Relaxed structures from a DFT study of an adlayer of CH3O on Si-terminated CoSi2(111)

They can include metastable forms and reference structures, such as a clean host or a free molecule. Learned potentials proposed many of the starting structures, and made any amorphous part.

A slab (C15Co36H45O15Si72), relaxed in rev-vdW-DF2 with the first 54 atoms held:
183
Lattice="11.3475 0 0 -5.6737 9.8272 0 0 0 27.5" pbc="T T F"
Si 0 2.184 6
Si 3.783 2.184 6
Si 7.565 2.184 6
Si -1.891 5.46 6
Si 1.891 5.46 6
Si 5.674 5.46 6
Si -3.782 8.735 6
Si 0 8.735 6
Si 3.783 8.735 6
Co 1.891 1.092 6.772
Co 5.674 1.092 6.772
Co 9.456 1.092 6.772
Co 0 4.368 6.772
Co 3.783 4.368 6.772
Co 7.565 4.368 6.772
Co -1.891 7.643 6.772
Co 1.891 7.643 6.772
Co 5.674 7.643 6.772
Si 0 0 7.544
Si 3.783 0 7.544
Si 7.565 0 7.544
Si -1.891 3.276 7.544
Si 1.891 3.276 7.544
Si 5.674 3.276 7.544
Si -3.783 6.552 7.544
Si 0 6.552 7.544
Si 3.783 6.552 7.544
Si 1.891 1.092 9.088
Si 5.674 1.092 9.088
Si 9.456 1.092 9.088
Si 0 4.368 9.088
Si 3.783 4.368 9.088
Si 7.565 4.368 9.088
Si -1.891 7.643 9.088
Si 1.891 7.643 9.088
Si 5.674 7.643 9.088
Co 0 0 9.861
Co 3.783 0 9.861
Co 7.565 0 9.861
Co -1.891 3.276 9.861
Co 1.891 3.276 9.861
Co 5.674 3.276 9.861
Co -3.783 6.552 9.861
Co 0 6.552 9.861
Co 3.783 6.552 9.861
Si 0 2.184 10.633
Si 3.783 2.184 10.633
Si 7.565 2.184 10.633
Si -1.891 5.46 10.633
Si 1.891 5.46 10.633
Si 5.674 5.46 10.633
Si -3.782 8.735 10.633
Si 0 8.735 10.633
Si 3.783 8.735 10.633
Si 0.029 0.01 12.169
Si 3.827 0.009 12.174
Si 1.885 3.245 12.198
Si 5.701 3.252 12.191
Si 9.458 3.268 12.177
Si 0.025 6.53 12.189
Si 3.814 6.519 12.185
Si -3.716 6.568 12.188
Si 1.89 9.813 12.175
Co 5.738 5.45 12.923
Co -0.005 8.725 12.938
Co 3.806 8.724 12.892
Co -3.735 8.798 12.915
Co -0.045 2.16 12.972
Co 3.803 2.168 12.966
Co 7.569 2.154 12.96
Co 1.913 5.424 12.966
Co -1.853 5.45 12.97
Si 5.743 7.659 13.64
Si 3.83 4.352 13.712
Si 1.884 7.642 13.673
Si 5.681 1.067 13.826
Si 9.417 1.053 13.783
Si 1.886 1.167 13.803
Si 0.017 4.333 13.804
Si 7.608 4.322 13.764
Si -1.894 7.642 13.78
Si 3.856 8.74 15.108
Si 5.851 5.432 15.206
Si -0.047 8.685 15.25
Si -3.744 8.952 15.208
Si -0.172 2.038 15.267
Si 7.618 2.126 15.273
Si 3.849 2.21 15.282
Si -1.88 5.388 15.264
Si 1.88 5.379 15.261
Co 1.967 7.613 15.934
Co 5.898 7.65 15.927
Co 3.951 4.378 15.981
Co 1.878 1.317 16.147
Co 0.11 4.234 16.123
Co 7.639 4.295 16.116
Co -2.025 7.579 16.07
Co 9.329 0.784 16.229
Co 5.675 1.078 16.15
Si 3.961 6.662 16.333
Si 5.769 3.295 16.924
Si 2.199 3.394 16.989
Si 7.464 6.396 17.017
Si -0.49 6.289 17.149
Si 3.773 0.713 17.357
Si 2.271 9.173 17.457
Si 5.38 9.165 17.456
O 3.88 5.616 17.631
O -0.903 3.573 17.714
O 0.925 7.143 17.687
O -2.223 8.877 17.661
O 0.814 0.638 17.774
O 6.553 0.215 17.875
Si 8.733 3.528 17.885
O 8.758 1.795 17.992
H 1.686 5.319 18.236
O 5.488 3.418 18.574
O 2.644 3.492 18.635
C 1.596 6.319 18.644
H 0.57 2.641 18.718
O -1.017 5.844 18.708
O 7.485 6.276 18.689
H -0.758 1.448 18.836
H 5.556 5.705 18.785
H 2.572 6.72 18.803
C -0.091 3.482 18.866
C 4.494 5.884 18.877
C -1.779 8.397 18.921
O 3.992 1.173 18.961
H 0.486 4.382 18.959
H -2.119 7.382 18.968
H -0.684 8.45 18.978
O 2.693 8.639 19.019
C 1.341 0.722 19.097
C 9.553 1.333 19.092
H 2.035 1.547 19.085
H 5.991 1.701 19.099
H 4.337 6.937 19.109
O 5.376 8.613 19.073
H 9.338 0.288 19.233
C 6.522 0.776 19.194
H -3.826 9.623 19.368
O 8.536 3.897 19.516
H 7.514 0.947 19.595
H 4.04 5.25 19.633
H 1.063 6.335 19.584
H -2.225 8.948 19.744
H 0.558 0.917 19.838
H -0.668 3.354 19.78
H 5.988 0.103 19.862
C 5.877 3.718 19.884
H 6.556 4.564 19.921
H 9.332 1.86 20.016
C 2.373 3.71 19.989
C 7.239 6.795 19.962
H -3.903 7.864 20.03
C -0.9 6.023 20.09
H 2.05 4.74 20.206
H 6.202 6.627 20.27
H 1.097 8.259 20.331
C 2.181 8.431 20.317
C 3.937 1.141 20.354
H 6.373 2.86 20.353
H 1.6 3.032 20.395
H -0.582 7.039 20.385
C 5.182 8.799 20.446
H 4.995 3.947 20.5
H -0.187 5.311 20.544
H 3.281 3.53 20.574
H -1.867 5.836 20.556
H 2.904 1.182 20.738
H -3.472 6.281 20.697
H 4.547 9.659 20.703
H 4.395 0.233 20.787
H 4.483 1.992 20.776
H 2.666 7.544 20.757
C 8.589 3.618 20.884
H 4.713 7.901 20.884
H 6.142 8.948 20.971
H 2.4 9.296 20.967
H 8.115 2.657 21.159
H -1.72 3.595 21.269
H 8.051 4.4 21.449

A slab (C15Co36H45O15Si72), relaxed in rev-vdW-DF2 with the first 54 atoms held:
183
Lattice="11.3475 0 0 -5.6737 9.8272 0 0 0 27.5" pbc="T T F"
Si 0 2.184 6
Si 3.783 2.184 6
Si 7.565 2.184 6
Si -1.891 5.46 6
Si 1.891 5.46 6
Si 5.674 5.46 6
Si -3.782 8.735 6
Si 0 8.735 6
Si 3.783 8.735 6
Co 1.891 1.092 6.772
Co 5.674 1.092 6.772
Co 9.456 1.092 6.772
Co 0 4.368 6.772
Co 3.783 4.368 6.772
Co 7.565 4.368 6.772
Co -1.891 7.643 6.772
Co 1.891 7.643 6.772
Co 5.674 7.643 6.772
Si 0 0 7.544
Si 3.783 0 7.544
Si 7.565 0 7.544
Si -1.891 3.276 7.544
Si 1.891 3.276 7.544
Si 5.674 3.276 7.544
Si -3.783 6.552 7.544
Si 0 6.552 7.544
Si 3.783 6.552 7.544
Si 1.891 1.092 9.088
Si 5.674 1.092 9.088
Si 9.456 1.092 9.088
Si 0 4.368 9.088
Si 3.783 4.368 9.088
Si 7.565 4.368 9.088
Si -1.891 7.643 9.088
Si 1.891 7.643 9.088
Si 5.674 7.643 9.088
Co 0 0 9.861
Co 3.783 0 9.861
Co 7.565 0 9.861
Co -1.891 3.276 9.861
Co 1.891 3.276 9.861
Co 5.674 3.276 9.861
Co -3.783 6.552 9.861
Co 0 6.552 9.861
Co 3.783 6.552 9.861
Si 0 2.184 10.633
Si 3.783 2.184 10.633
Si 7.565 2.184 10.633
Si -1.891 5.46 10.633
Si 1.891 5.46 10.633
Si 5.674 5.46 10.633
Si -3.782 8.735 10.633
Si 0 8.735 10.633
Si 3.783 8.735 10.633
Si 0.027 0.026 12.175
Si 5.726 3.23 12.184
Si 1.894 3.271 12.188
Si 9.443 3.259 12.182
Si -0.013 6.537 12.178
Si 3.809 6.548 12.205
Si -3.757 6.564 12.173
Si -1.856 9.824 12.166
Si 1.91 9.782 12.183
Co 3.817 2.177 12.913
Co 5.731 5.419 12.922
Co 1.865 5.458 12.939
Co -0.006 8.705 12.928
Co -3.751 8.768 12.911
Co 7.585 2.099 13.001
Co -0.021 2.202 12.985
Co -1.912 5.467 12.952
Co 3.846 8.754 12.972
Si 3.78 4.375 13.648
Si 1.905 1.139 13.716
Si 7.596 4.279 13.748
Si 5.755 7.607 13.712
Si 1.906 7.663 13.694
Si 5.667 1.041 13.818
Si 9.489 1.083 13.832
Si -0.032 4.385 13.771
Si -1.902 7.646 13.789
Si 3.822 2.223 15.189
Si 5.86 5.317 15.22
Si -1.962 5.484 15.225
Si -0.047 8.671 15.23
Si -3.732 8.9 15.172
Si 7.61 1.971 15.313
Si -0.025 2.212 15.292
Si 1.736 5.375 15.255
Si 3.966 8.846 15.259
Co 3.73 4.424 15.881
Co 2.021 7.642 15.937
Co 1.905 1.183 16.031
Co 5.984 7.484 15.995
Co 7.646 4.142 16.109
Co -0.169 4.387 16.118
Si 3.939 6.588 16.118
Co -2.065 7.586 16.144
Co 5.479 1.072 16.151
Co 9.58 1.006 16.32
Si 1.884 3.301 16.778
Si 7.642 6.171 17.038
Si 5.954 3.039 17.096
Si -0.515 6.455 17.331
Si 2.429 9.403 17.297
Si 0.337 0.415 17.416
Si 3.493 0.79 17.528
O 4.627 3.959 17.648
O 1.052 7.175 17.624
O 6.603 0.293 17.655
O 6.093 8.531 17.732
O -2 8.923 17.749
O -1.206 4.155 17.881
H 1.976 5.386 18.07
H 4.976 5.918 18.053
O 9.056 1.957 18.201
Si 8.497 3.585 18.177
H 4.26 7.813 18.273
O 2.28 3.49 18.384
C 1.883 6.389 18.478
H 2.866 6.839 18.485
C 4.707 5.009 18.591
O 6.656 2.83 18.715
O 7.265 6.034 18.693
C 5.211 8.055 18.738
C 6.06 0.059 18.944
H 0.056 2.859 18.863
C -0.305 3.882 18.948
H 0.508 4.58 18.852
H -2.69 7.429 18.885
O 2.689 8.9 18.885
H 5.231 0.735 19.034
O 0.51 0.933 19.049
O -0.922 6.409 18.983
C -2.549 8.483 18.985
H 0.06 8.846 19.027
H 3.741 5.133 19.073
O 3.403 1.27 19.184
H 5.622 7.17 19.196
H -3.495 8.988 19.172
H 5.475 4.827 19.332
H 9.691 0.493 19.425
C 9.248 1.467 19.519
H 1.497 6.372 19.497
H 5.043 8.806 19.502
H 6.782 0.291 19.726
C 2.262 3.559 19.765
O 8.531 4.051 19.818
H -1.849 8.656 19.804
H 4.952 2.772 19.862
H -0.773 4.053 19.915
H 8.282 1.382 20.034
C 6.033 2.832 19.995
H 9.914 2.108 20.096
H 1.907 4.541 20.126
C 7.338 6.351 20.059
H 1.62 2.789 20.205
H 3.275 3.436 20.161
C 2.738 8.514 20.216
C -0.533 6.636 20.303
H -4.233 7.406 20.276
C 0.546 0.549 20.398
H 0.066 7.552 20.433
H 3.326 7.587 20.35
C 3.627 0.951 20.54
H 6.292 3.742 20.547
H -3.022 6.116 20.453
H 6.372 1.974 20.591
H 6.596 5.746 20.612
H 1.733 8.33 20.629
H -4.573 9.441 20.569
H 4.632 0.542 20.737
H 0.044 5.786 20.716
H 10.891 0.406 20.838
H 3.207 9.292 20.847
H 2.908 0.222 20.926
H -1.425 6.755 20.942
H 1.03 1.338 20.994
H 3.529 1.863 21.152
C 8.657 3.771 21.176
H 8.204 2.815 21.486
H -1.626 3.742 21.496
H 8.17 4.568 21.768

A slab (C15Co36H45O15Si72), relaxed in rev-vdW-DF2 with the first 54 atoms held:
183
Lattice="11.3475 0 0 -5.6737 9.8272 0 0 0 27.5" pbc="T T F"
Si 0 2.184 6
Si 3.783 2.184 6
Si 7.565 2.184 6
Si -1.891 5.46 6
Si 1.891 5.46 6
Si 5.674 5.46 6
Si -3.782 8.735 6
Si 0 8.735 6
Si 3.783 8.735 6
Co 1.891 1.092 6.772
Co 5.674 1.092 6.772
Co 9.456 1.092 6.772
Co 0 4.368 6.772
Co 3.783 4.368 6.772
Co 7.565 4.368 6.772
Co -1.891 7.643 6.772
Co 1.891 7.643 6.772
Co 5.674 7.643 6.772
Si 0 0 7.544
Si 3.783 0 7.544
Si 7.565 0 7.544
Si -1.891 3.276 7.544
Si 1.891 3.276 7.544
Si 5.674 3.276 7.544
Si -3.783 6.552 7.544
Si 0 6.552 7.544
Si 3.783 6.552 7.544
Si 1.891 1.092 9.088
Si 5.674 1.092 9.088
Si 9.456 1.092 9.088
Si 0 4.368 9.088
Si 3.783 4.368 9.088
Si 7.565 4.368 9.088
Si -1.891 7.643 9.088
Si 1.891 7.643 9.088
Si 5.674 7.643 9.088
Co 0 0 9.861
Co 3.783 0 9.861
Co 7.565 0 9.861
Co -1.891 3.276 9.861
Co 1.891 3.276 9.861
Co 5.674 3.276 9.861
Co -3.783 6.552 9.861
Co 0 6.552 9.861
Co 3.783 6.552 9.861
Si 0 2.184 10.633
Si 3.783 2.184 10.633
Si 7.565 2.184 10.633
Si -1.891 5.46 10.633
Si 1.891 5.46 10.633
Si 5.674 5.46 10.633
Si -3.782 8.735 10.633
Si 0 8.735 10.633
Si 3.783 8.735 10.633
Si 0.027 0.026 12.175
Si 5.726 3.23 12.184
Si 1.894 3.272 12.188
Si 9.443 3.259 12.182
Si -0.013 6.538 12.178
Si 3.809 6.548 12.205
Si -3.757 6.564 12.173
Si -1.855 9.824 12.167
Si 1.91 9.782 12.183
Co 3.817 2.177 12.914
Co 5.731 5.419 12.922
Co 1.865 5.459 12.939
Co -0.006 8.706 12.929
Co -3.751 8.768 12.911
Co 7.585 2.1 13.001
Co -0.02 2.204 12.984
Co -1.912 5.467 12.952
Co 3.847 8.754 12.971
Si 3.78 4.375 13.649
Si 1.904 1.139 13.716
Si 7.596 4.279 13.749
Si 5.756 7.607 13.712
Si 1.906 7.664 13.695
Si 5.668 1.042 13.819
Si 9.489 1.084 13.832
Si -0.032 4.386 13.772
Si -1.902 7.647 13.79
Si 3.822 2.221 15.19
Si 5.859 5.318 15.22
Si -1.961 5.484 15.225
Si -0.047 8.673 15.23
Si -3.731 8.901 15.172
Si 7.612 1.973 15.313
Si -0.026 2.215 15.291
Si 1.738 5.376 15.255
Si 3.966 8.846 15.258
Co 3.73 4.424 15.881
Co 2.022 7.643 15.938
Co 1.902 1.184 16.032
Co 5.982 7.485 15.995
Co 7.645 4.144 16.11
Co -0.168 4.39 16.118
Si 3.939 6.588 16.119
Co -2.064 7.587 16.144
Co 5.482 1.074 16.151
Co 9.581 1.004 16.32
Si 1.884 3.302 16.779
Si 7.641 6.174 17.037
Si 5.955 3.041 17.099
Si -0.514 6.457 17.331
Si 2.432 9.404 17.3
Si 0.336 0.414 17.418
Si 3.495 0.792 17.525
O 4.627 3.96 17.649
O 1.054 7.177 17.626
O 6.605 0.293 17.654
O 6.093 8.53 17.735
O -1.997 8.924 17.747
O -1.204 4.158 17.88
H 4.967 5.921 18.05
H 1.978 5.387 18.071
O 9.057 1.96 18.2
Si 8.499 3.587 18.175
H 4.258 7.818 18.275
O 2.279 3.492 18.384
C 1.884 6.39 18.479
H 2.867 6.84 18.489
C 4.708 5.012 18.59
O 6.654 2.829 18.716
O 7.266 6.039 18.692
C 5.21 8.055 18.739
C 6.062 0.063 18.944
H 0.056 2.861 18.864
C -0.305 3.885 18.949
H 0.508 4.583 18.853
H -2.687 7.432 18.884
O 2.687 8.901 18.889
H 5.232 0.74 19.033
O -0.922 6.412 18.982
C -2.547 8.486 18.982
H 0.061 8.851 19.029
O 0.51 0.934 19.05
H 3.746 5.13 19.083
O 3.405 1.272 19.18
H 5.618 7.169 19.197
H -3.494 8.991 19.167
H 5.485 4.836 19.324
H 9.689 0.495 19.425
C 9.246 1.469 19.518
H 1.498 6.372 19.498
H 5.044 8.807 19.505
H 6.783 0.296 19.727
C 2.261 3.559 19.765
O 8.529 4.054 19.816
H -1.847 8.661 19.802
H 4.949 2.781 19.863
H -0.773 4.056 19.915
H 8.279 1.386 20.033
C 6.03 2.837 19.996
H 9.912 2.109 20.096
H 1.906 4.542 20.127
C 7.34 6.356 20.058
H 1.619 2.789 20.205
H 3.274 3.435 20.162
C 2.738 8.517 20.22
C -0.532 6.641 20.302
H -4.231 7.411 20.274
C 0.545 0.551 20.399
H 0.072 7.554 20.429
H 3.325 7.588 20.354
C 3.626 0.954 20.537
H 6.291 3.747 20.546
H -3.021 6.121 20.452
H 6.365 1.979 20.594
H 6.598 5.751 20.611
H 1.734 8.334 20.635
H -4.575 9.442 20.57
H 4.632 0.544 20.736
H 0.04 5.789 20.718
H 10.889 0.408 20.838
H 3.21 9.294 20.849
H 2.907 0.224 20.921
H -1.424 6.767 20.94
H 1.029 1.34 20.996
H 3.528 1.865 21.149
C 8.657 3.775 21.174
H 8.202 2.82 21.485
H -1.626 3.744 21.493
H 8.171 4.574 21.766
